Relaxed structures: Ia-3 Sc2O3(110) on F-43m BAs(110)

1 cell of Sc2O3(110) on 4 of BAs(110), with [1-11] along [1-1-1]; the film is strained by −2.9% and −2.9% in the plane and +2.6% along its normal. The learned potential PET-MAD placed the film on the substrate, for up to three pairs of terminations. DFT then relaxed up to 6 Å on each side of the interface, with the rest of the substrate held and the rest of the film rigid, and the same atoms of each slab alone.

The interface (56 As, 56 B, 72 O and 48 Sc atoms), relaxed in r2SCAN+rVV10:
232
Lattice="6.7606 4.7805 0 -6.7606 4.7805 0 0 0 57.6" pbc="T T F"
As -0.004 1.116 6.897
As -3.384 5.897 6.897
As -0.004 5.897 6.897
As 3.377 5.897 6.897
B -1.693 2.119 7.423
B 1.687 2.119 7.423
B -1.693 6.899 7.423
B 1.687 6.899 7.423
As -5.071 3.611 8.738
As -1.69 3.611 8.738
As 1.69 3.611 8.738
As 5.07 3.611 8.738
B -3.381 4.776 8.723
B -0.001 4.776 8.723
B 3.379 4.776 8.723
B -0.001 9.556 8.723
As 0.003 1.188 10.424
B -1.688 2.383 10.441
B 1.693 2.383 10.441
As -3.378 5.969 10.424
As 0.003 5.969 10.424
As 3.383 5.969 10.424
B -1.688 7.164 10.441
B 1.693 7.164 10.441
B 0 0 12.116
As -5.07 3.585 12.116
As -1.69 3.585 12.116
As 1.69 3.585 12.116
As 5.07 3.585 12.116
B -3.38 4.78 12.116
B 0 4.78 12.116
B 3.38 4.78 12.116
As 0 1.195 13.806
B -1.69 2.39 13.806
B 1.69 2.39 13.806
As -3.38 5.976 13.806
As 0 5.976 13.806
As 3.38 5.976 13.806
B -1.69 7.171 13.806
B 1.69 7.171 13.806
B 0 0 15.497
As -5.07 3.585 15.497
As -1.69 3.585 15.497
As 1.69 3.585 15.497
As 5.07 3.585 15.497
B -3.38 4.78 15.497
B 0 4.78 15.497
B 3.38 4.78 15.497
As 0 1.195 17.187
B -1.69 2.39 17.187
B 1.69 2.39 17.187
As -3.38 5.976 17.187
As 0 5.976 17.187
As 3.38 5.976 17.187
B -1.69 7.171 17.187
B 1.69 7.171 17.187
B 0 0 18.877
As -5.07 3.585 18.877
As -1.69 3.585 18.877
As 1.69 3.585 18.877
As 5.07 3.585 18.877
B -3.38 4.78 18.877
B 0 4.78 18.877
B 3.38 4.78 18.877
As 0 1.195 20.567
B -1.69 2.39 20.567
B 1.69 2.39 20.567
As -3.38 5.976 20.567
As 0 5.976 20.567
As 3.38 5.976 20.567
B -1.69 7.171 20.567
B 1.69 7.171 20.567
B 0 0 22.257
As -5.07 3.585 22.257
As -1.69 3.585 22.257
As 1.69 3.585 22.257
As 5.07 3.585 22.257
B -3.38 4.78 22.257
B 0 4.78 22.257
B 3.38 4.78 22.257
As 0 1.195 23.947
B -1.69 2.39 23.947
B 1.69 2.39 23.947
As -3.38 5.976 23.947
As 0 5.976 23.947
As 3.38 5.976 23.947
B -1.69 7.171 23.947
B 1.69 7.171 23.947
As -5.068 3.586 25.616
As -1.691 3.586 25.614
As 1.687 3.587 25.616
B -3.383 4.776 25.643
B 0.003 4.773 25.642
As -1.688 8.364 25.614
B 3.386 4.774 25.658
B 6.754 4.777 25.659
B -1.696 2.426 27.294
B 1.672 2.388 27.267
As -3.394 5.996 27.328
As 0.014 5.974 27.339
B -1.681 7.153 27.255
B 1.708 7.153 27.267
As -0.013 1.199 27.377
As 3.397 5.965 27.385
As 1.711 8.336 28.918
As 1.671 3.505 28.964
As -1.708 3.628 28.973
As -1.67 8.246 28.965
B 3.387 4.623 29.143
B -3.436 4.838 29.083
B 0.036 4.792 29.102
B 0.013 9.464 29.129
O -3.559 5.537 30.432
O 0.069 0.439 30.515
O 3.396 5.141 30.533
O 0.095 5.507 30.461
Sc -1.684 1.647 30.764
Sc -1.723 6.352 30.843
Sc 1.923 6.55 30.812
Sc 1.442 1.972 31.121
O -3.176 2.657 31.518
O -0.293 2.813 31.459
O -1.684 7.807 32.256
Sc -3.618 4.26 32.429
O 1.266 7.552 32.424
O 1.871 3.491 32.544
Sc -0.058 9.091 32.586
Sc -0.028 4.261 32.664
O -1.855 5.258 32.656
Sc 3.621 4.334 32.9
O -5.163 5.569 32.897
O 5.201 5.623 32.913
Sc -1.491 6.711 34.147
O -0.261 2.979 34.275
O -3.377 3.473 34.294
O 0.253 5.569 34.341
Sc 1.65 2.245 34.409
Sc 1.616 7.066 34.435
O 3.575 2.987 34.546
O 3.018 5.574 34.506
O -0.155 8.255 34.548
Sc -1.97 1.915 34.646
Sc -0.28 4.358 35.924
O -5.071 5.573 35.856
O -1.89 5.738 35.943
O 5.162 5.247 36.118
Sc -3.439 4.326 36.186
Sc 3.322 4.325 36.187
O 1.478 3.406 36.257
O 1.77 7.695 36.428
Sc 0.163 9.077 36.449
O -1.809 3.079 36.515
Sc 1.858 1.938 37.704
O 0.019 5.192 37.831
O 3.094 5.668 37.813
O 3.628 3.078 37.858
Sc -1.749 1.621 37.971
Sc -1.749 6.351 37.972
O 0.168 0.889 38.129
O -3.521 5.19 38.112
O -0.364 7.855 38.085
Sc 1.405 6.721 38.238
O -1.689 3.082 39.428
O 1.491 2.911 39.515
Sc 3.1 4.296 39.493
O 1.786 8.189 39.688
Sc -0.058 4.327 39.756
O 4.856 5.247 39.828
Sc -0.058 9.111 39.758
Sc -3.215 4.358 40.021
O -1.607 5.744 39.998
O 1.571 5.573 40.085
Sc -1.524 1.935 41.275
O 0.246 0.799 41.43
O 3.405 3.464 41.401
O -0.286 7.766 41.384
Sc 1.631 2.302 41.542
Sc 1.631 7.034 41.541
O -3.212 2.986 41.701
O -0.138 3.463 41.682
O -3.745 5.575 41.656
Sc -1.975 6.715 41.809
O 1.69 5.573 42.998
O 4.871 5.738 43.084
Sc -0.28 9.139 43.065
Sc -3.439 4.325 43.329
Sc 3.321 4.326 43.328
O -1.598 5.247 43.26
O 1.478 8.186 43.398
O 1.77 2.915 43.569
Sc 0.163 4.297 43.59
O -1.809 7.86 43.656
Sc 1.858 6.718 44.846
O 0.019 0.411 44.973
O -3.133 3.078 45
O -3.667 5.668 44.954
Sc -1.749 1.57 45.113
Sc -1.749 6.402 45.113
O -0.364 3.075 45.227
O 3.239 5.19 45.254
O 0.168 5.669 45.271
Sc 1.405 1.941 45.38
O -1.702 7.86 46.548
Sc -3.669 4.29 46.619
O 1.489 7.695 46.64
O 1.783 3.406 46.826
Sc -0.054 4.319 46.869
O -1.907 5.235 46.944
Sc -0.061 9.113 46.858
Sc 3.558 4.357 47.111
O 5.162 5.737 47.148
O -5.194 5.581 47.231
Sc -1.523 6.662 48.399
O -0.293 2.971 48.536
O -3.344 3.424 48.504
O 0.258 5.577 48.494
Sc 1.608 2.253 48.731
Sc 1.635 7.059 48.68
O 3.538 2.968 48.803
O 3.054 5.564 48.797
O -0.151 8.245 48.752
Sc -1.936 1.889 49.098
Sc -0.344 4.318 50.112
O -5.093 5.596 50.14
O -1.899 5.713 50.143
Sc -3.406 4.311 50.308
Sc 3.324 4.265 50.271
O 1.487 3.694 50.548
O 5.141 5.091 50.542
Sc 0.248 9.1 50.488
O 1.717 7.739 50.635
O -1.842 3.128 50.717

The strained slab of Ia-3 Sc2O3(110) alone (72 O and 48 Sc atoms), relaxed in r2SCAN+rVV10:
120
Lattice="6.7606 4.7805 0 -6.7606 4.7805 0 0 0 33.6" pbc="T T F"
O -3.646 5.849 6.783
O -0.048 0.328 6.853
O -3.21 2.973 6.862
Sc 1.945 6.538 6.904
O 0.109 5.721 6.954
Sc -1.726 1.52 7.099
O 3.257 5.138 7.148
Sc -1.776 6.332 7.116
O -0.358 2.944 7.197
Sc 1.338 1.806 7.303
Sc -3.655 4.242 8.368
O -1.692 7.809 8.398
O 1.486 7.611 8.527
Sc -0.021 4.275 8.627
O 1.794 3.351 8.688
Sc -0.059 9.043 8.709
O -1.893 5.201 8.771
Sc 3.536 4.296 9.018
O -5.206 5.511 9.046
O 5.168 5.665 9.032
O -0.292 2.963 10.341
O -3.35 3.442 10.342
Sc -1.502 6.664 10.272
O 0.258 5.539 10.388
Sc 1.618 2.224 10.513
Sc 1.636 7.042 10.533
O 3.007 5.54 10.629
O 3.559 2.933 10.677
O -0.155 8.189 10.664
Sc -1.974 1.916 10.782
Sc -0.275 4.321 12.019
O -5.066 5.536 11.951
O -1.884 5.701 12.038
O 5.168 5.21 12.213
Sc -3.434 4.289 12.281
Sc 3.327 4.289 12.282
O 1.483 3.369 12.352
O 1.776 7.659 12.523
Sc 0.168 9.04 12.544
O -1.804 3.042 12.61
Sc 1.863 1.901 13.799
O 0.024 5.155 13.926
O 3.099 5.631 13.908
O 3.633 3.041 13.953
Sc -1.744 1.584 14.066
Sc -1.744 6.314 14.067
O 0.174 0.852 14.224
O -3.516 5.153 14.208
O -0.358 7.818 14.18
Sc 1.41 6.684 14.333
O -1.684 3.045 15.523
O 1.496 2.874 15.61
Sc 3.105 4.259 15.588
O 1.791 8.152 15.783
Sc -0.052 4.29 15.851
O 4.861 5.211 15.923
Sc -0.053 9.074 15.853
Sc -3.21 4.321 16.116
O -1.602 5.707 16.094
O 1.576 5.536 16.18
Sc -1.519 1.898 17.37
O 0.251 0.762 17.525
O 3.41 3.427 17.496
O -0.281 7.729 17.479
Sc 1.636 2.265 17.638
Sc 1.636 6.997 17.637
O -3.207 2.949 17.796
O -0.133 3.426 17.777
O -3.74 5.538 17.751
Sc -1.97 6.678 17.904
O 1.695 5.537 19.093
O 4.876 5.701 19.179
Sc -0.275 9.102 19.16
Sc -3.434 4.289 19.424
Sc 3.326 4.289 19.423
O -1.593 5.21 19.355
O 1.483 8.149 19.494
O 1.776 2.878 19.664
Sc 0.168 4.26 19.686
O -1.804 7.823 19.752
Sc 1.863 6.681 20.941
O -3.662 5.631 21.05
O 0.024 0.374 21.068
O -3.127 3.041 21.095
Sc -1.744 1.533 21.209
Sc -1.744 6.365 21.208
O -0.358 3.038 21.322
O 3.244 5.153 21.349
O 0.174 5.632 21.366
Sc 1.41 1.904 21.475
O -1.697 7.823 22.643
Sc -3.663 4.253 22.714
O 1.495 7.658 22.735
O 1.789 3.369 22.921
Sc -0.049 4.282 22.964
O -1.902 5.198 23.039
Sc -0.056 9.076 22.953
Sc 3.564 4.321 23.206
O 5.168 5.7 23.244
O -5.188 5.545 23.326
Sc -1.518 6.625 24.494
O -0.288 2.934 24.632
O -3.339 3.387 24.599
O 0.263 5.541 24.589
Sc 1.613 2.216 24.826
Sc 1.64 7.022 24.775
O -0.146 8.208 24.847
O 3.543 2.932 24.898
O 3.059 5.527 24.892
Sc -1.931 1.852 25.193
Sc -0.339 4.281 26.208
O -5.088 5.559 26.235
O -1.893 5.676 26.239
Sc 3.329 4.228 26.366
Sc -3.401 4.275 26.403
O 1.493 3.657 26.643
O 5.146 5.054 26.637
Sc 0.253 9.063 26.584
O 1.723 7.702 26.73
O -1.836 3.091 26.812

The interface (56 As, 56 B, 72 O and 48 Sc atoms), relaxed in r2SCAN+rVV10:
232
Lattice="6.7606 4.7805 0 -6.7606 4.7805 0 0 0 57.6" pbc="T T F"
As -0.004 1.116 6.868
As -3.384 5.897 6.868
As -0.004 5.897 6.868
As 3.377 5.897 6.868
B -1.693 2.119 7.395
B 1.687 2.119 7.395
B -1.693 6.899 7.395
B 1.687 6.899 7.395
As -5.071 3.611 8.71
As -1.69 3.611 8.71
As 1.69 3.611 8.71
As 5.07 3.611 8.71
B -3.381 4.776 8.694
B -0.001 4.776 8.694
B 3.379 4.776 8.694
B -0.001 9.556 8.694
As 0.003 1.188 10.396
B -1.688 2.383 10.413
B 1.693 2.383 10.413
As -3.378 5.969 10.396
As 0.003 5.969 10.396
As 3.383 5.969 10.396
B -1.688 7.164 10.413
B 1.693 7.164 10.413
B 0 0 12.088
As -5.07 3.585 12.088
As -1.69 3.585 12.088
As 1.69 3.585 12.088
As 5.07 3.585 12.088
B -3.38 4.78 12.088
B 0 4.78 12.088
B 3.38 4.78 12.088
As 0 1.195 13.778
B -1.69 2.39 13.778
B 1.69 2.39 13.778
As -3.38 5.976 13.778
As 0 5.976 13.778
As 3.38 5.976 13.778
B -1.69 7.171 13.778
B 1.69 7.171 13.778
B 0 0 15.468
As -5.07 3.585 15.468
As -1.69 3.585 15.468
As 1.69 3.585 15.468
As 5.07 3.585 15.468
B -3.38 4.78 15.468
B 0 4.78 15.468
B 3.38 4.78 15.468
As 0 1.195 17.158
B -1.69 2.39 17.158
B 1.69 2.39 17.158
As -3.38 5.976 17.158
As 0 5.976 17.158
As 3.38 5.976 17.158
B -1.69 7.171 17.158
B 1.69 7.171 17.158
B 0 0 18.849
As -5.07 3.585 18.849
As -1.69 3.585 18.849
As 1.69 3.585 18.849
As 5.07 3.585 18.849
B -3.38 4.78 18.849
B 0 4.78 18.849
B 3.38 4.78 18.849
As 0 1.195 20.539
B -1.69 2.39 20.539
B 1.69 2.39 20.539
As -3.38 5.976 20.539
As 0 5.976 20.539
As 3.38 5.976 20.539
B -1.69 7.171 20.539
B 1.69 7.171 20.539
B 0 0 22.229
As -5.07 3.585 22.229
As -1.69 3.585 22.229
As 1.69 3.585 22.229
As 5.07 3.585 22.229
B -3.38 4.78 22.229
B 0 4.78 22.229
B 3.38 4.78 22.229
As 0 1.195 23.919
B -1.69 2.39 23.919
B 1.69 2.39 23.919
As -3.38 5.976 23.919
As 0 5.976 23.919
As 3.38 5.976 23.919
B -1.69 7.171 23.919
B 1.69 7.171 23.919
As -1.684 3.584 25.606
As 1.684 3.587 25.584
As 5.07 3.587 25.587
B -3.385 4.75 25.578
B 0.008 4.778 25.615
B 3.383 4.776 25.622
B 6.753 4.777 25.628
As 1.689 8.361 25.61
B 1.653 2.4 27.243
As -3.4 6.017 27.248
B -1.681 7.147 27.222
B -1.69 2.382 27.267
As 0.011 5.983 27.318
B 1.713 7.143 27.26
As -0.012 1.174 27.363
As 3.398 5.953 27.364
B -3.395 4.579 28.644
As 1.66 3.551 28.925
As -1.674 3.627 29.009
As -1.695 8.188 28.951
As 1.707 8.293 29.049
B 3.406 4.654 29.104
B 0.048 4.867 29.099
B -0.052 9.416 29.1
O 3.453 5.264 30.44
O 0.123 5.588 30.4
O -0.138 0.399 30.469
Sc 1.454 1.7 30.835
Sc -1.698 1.783 31.023
Sc -1.74 6.374 31.043
Sc 1.907 6.495 31.205
O 3.24 2.385 31.304
O -0.003 2.746 31.587
O -3.241 2.831 31.563
Sc 3.595 3.981 32.444
O -1.881 5.017 32.609
O -1.338 7.608 32.596
O -5.03 5.462 32.658
Sc 0.001 4.257 32.818
O 1.882 5.057 32.79
Sc -0.003 9.154 32.757
O 4.997 5.47 32.875
O 1.314 7.619 32.923
Sc -3.631 3.972 33.084
O 0.063 2.844 34.277
O 3.243 3.04 34.282
Sc -1.904 6.417 34.275
O -3.235 2.495 34.516
Sc 1.686 6.369 34.54
Sc 1.695 1.594 34.552
O -0.151 5.453 34.628
O 0.138 0.17 34.779
Sc -1.476 1.549 34.81
O -3.421 5.153 34.897
Sc 0.227 3.979 36.061
O 1.997 5.115 36.216
O -1.604 7.23 36.187
O 1.465 7.709 36.17
Sc 3.382 3.612 36.329
Sc -3.378 3.66 36.328
O 4.767 5.119 36.442
O 1.613 2.451 36.468
O -1.46 2.928 36.487
Sc -0.223 8.76 36.595
O -3.32 5.121 37.784
O -0.138 4.956 37.87
Sc 1.471 6.336 37.851
O 0.153 0.666 38.046
Sc -1.687 1.588 38.115
Sc -1.688 6.368 38.114
O -3.531 2.508 38.185
Sc 1.914 1.617 38.377
O 3.522 2.999 38.355
O -0.058 7.615 38.443
Sc -3.151 3.976 39.632
O 4.845 5.026 39.74
O -1.381 2.836 39.786
O 1.77 5.503 39.759
Sc 0.003 4.343 39.9
Sc 0.002 9.073 39.899
O 1.388 2.839 40.013
O -1.77 5.505 40.04
O -4.841 5.025 40.057
Sc 3.157 3.973 40.166
Sc -1.91 1.618 41.421
O -3.518 3.003 41.443
O 0.063 7.613 41.356
O 3.537 2.506 41.616
Sc 1.694 1.584 41.685
Sc 1.694 6.368 41.684
O -0.153 0.666 41.756
O 0.144 4.95 41.926
Sc -1.464 6.337 41.949
O 3.322 5.122 42.013
Sc 0.227 8.759 43.203
O -1.604 2.45 43.329
O 1.465 2.928 43.312
O -4.763 5.115 43.358
Sc -3.378 3.612 43.47
Sc 3.383 3.66 43.469
O -1.994 5.119 43.584
O 1.613 7.232 43.61
O -1.461 7.708 43.629
Sc -0.223 3.98 43.737
O 3.441 5.121 44.926
O -0.138 0.176 45.012
Sc 1.471 1.556 44.993
O 0.153 5.447 45.187
Sc -1.688 1.588 45.255
O 3.23 2.508 45.326
Sc -1.687 6.369 45.257
O -3.239 2.999 45.497
Sc 1.914 6.398 45.518
O -0.058 2.835 45.584
Sc 3.611 3.996 46.749
O -1.919 5.014 46.859
O -4.969 5.482 46.872
O -1.371 7.619 46.903
Sc 0.019 4.3 47.02
Sc 0.003 9.119 46.997
O 1.384 7.616 47.148
O 1.928 5.04 47.19
O 4.991 5.516 47.193
Sc -3.617 3.962 47.258
O 0.075 2.802 48.486
O 3.234 2.963 48.501
Sc -1.893 6.379 48.515
Sc 1.698 1.557 48.822
O -3.229 2.498 48.763
O -0.155 5.426 48.846
Sc 1.664 6.346 48.906
O 0.153 0.122 49.007
O -3.425 5.109 49.134
Sc -1.47 1.537 49.171
Sc 0.302 3.877 50.229
O 1.99 5.025 50.348
Sc -3.347 3.637 50.423
Sc 3.366 3.606 50.422
O -1.623 7.207 50.388
O 1.534 7.792 50.59
Sc -0.304 8.606 50.624
O 1.685 2.405 50.673
O -1.48 3.144 50.749
O 4.849 5.044 50.674

The strained slab of Ia-3 Sc2O3(110) alone (72 O and 48 Sc atoms), relaxed in r2SCAN+rVV10:
120
Lattice="6.7606 4.7805 0 -6.7606 4.7805 0 0 0 33.6" pbc="T T F"
O 3.481 5.154 6.776
O -0.09 0.206 6.856
O 0.144 5.734 6.949
Sc 1.384 1.561 7.005
O 3.248 2.336 6.97
Sc -1.72 1.56 7.181
Sc -1.692 6.3 7.232
O -0.026 2.836 7.379
O -3.223 2.959 7.365
Sc 1.977 6.347 7.385
Sc 3.57 3.921 8.402
O -1.91 5.002 8.698
O -4.989 5.493 8.748
O -1.423 7.593 8.707
Sc 0.018 4.284 8.777
Sc -0.005 9.09 8.817
O 1.925 5.001 8.961
O 4.978 5.456 8.993
O 1.37 7.605 9.005
Sc -3.613 3.914 9.102
O 0.062 2.831 10.274
O 3.223 2.987 10.356
Sc -1.932 6.388 10.387
Sc 1.69 1.58 10.644
O -3.224 2.48 10.557
Sc 1.685 6.346 10.63
O -0.155 5.437 10.677
O 0.142 0.16 10.865
Sc -1.462 1.539 10.881
O -3.434 5.107 10.954
Sc 0.222 3.967 12.125
O 1.46 7.697 12.234
O 1.992 5.103 12.28
O -1.609 7.218 12.251
Sc -3.383 3.648 12.392
Sc 3.377 3.6 12.393
O 1.608 2.439 12.533
O 4.761 5.107 12.506
O -1.466 2.915 12.551
Sc -0.229 8.748 12.659
O -3.325 5.109 13.848
O -0.143 4.944 13.934
Sc 1.466 6.324 13.915
O 0.148 0.654 14.11
Sc -1.693 1.576 14.179
Sc -1.693 6.356 14.178
O 3.224 7.277 14.249
Sc 1.909 1.605 14.441
O 3.517 2.987 14.419
O -0.063 7.603 14.507
Sc -3.157 3.964 15.696
O -1.386 2.824 15.85
O 4.84 5.014 15.805
O 1.765 5.49 15.823
Sc -0.003 4.331 15.964
Sc -0.003 9.061 15.963
O 1.383 2.827 16.077
O -4.846 5.013 16.121
O -1.775 5.492 16.104
Sc 3.151 3.961 16.23
O 0.057 7.6 17.42
Sc -1.915 1.606 17.485
O -3.524 2.99 17.506
Sc 1.688 1.571 17.749
Sc 1.689 6.355 17.748
O -3.229 7.274 17.68
O -0.159 0.654 17.82
O 0.139 4.938 17.991
Sc -1.469 6.324 18.013
O 3.317 5.109 18.077
Sc 0.222 8.747 19.267
O -1.609 2.438 19.393
O 1.46 2.916 19.376
O -4.768 5.103 19.422
Sc -3.384 3.6 19.535
Sc 3.377 3.648 19.533
O -1.999 5.107 19.648
O 1.608 7.22 19.674
O -1.466 7.696 19.693
Sc -0.229 3.968 19.801
O 3.436 5.109 20.99
O -0.143 0.164 21.076
Sc 1.466 1.544 21.057
Sc -1.693 1.576 21.32
O 0.148 5.435 21.252
Sc -1.693 6.357 21.321
O 3.224 2.496 21.39
O -0.063 2.822 21.648
O -3.244 2.987 21.561
Sc 1.909 6.385 21.582
Sc 3.606 3.984 22.813
O -1.924 5.002 22.923
O -4.974 5.47 22.936
O -1.376 7.607 22.967
Sc 0.014 4.288 23.084
Sc -0.002 9.107 23.061
O 1.379 7.604 23.212
Sc -3.622 3.949 23.322
O 1.923 5.027 23.254
O 4.986 5.504 23.258
O 0.07 2.79 24.55
O 3.229 2.95 24.565
Sc -1.898 6.367 24.579
O -3.234 2.486 24.827
Sc 1.692 1.544 24.887
O -0.16 5.413 24.91
Sc 1.659 6.334 24.97
O 0.148 0.11 25.071
Sc -1.475 1.525 25.235
O -3.43 5.097 25.198
Sc 0.297 3.865 26.293
O 1.985 5.013 26.412
Sc -3.353 3.624 26.487
Sc 3.361 3.594 26.486
O -1.628 7.194 26.452
O 1.68 2.393 26.738
O 4.844 5.032 26.738
O 1.529 7.78 26.654
Sc -0.309 8.594 26.688
O -1.485 3.132 26.813
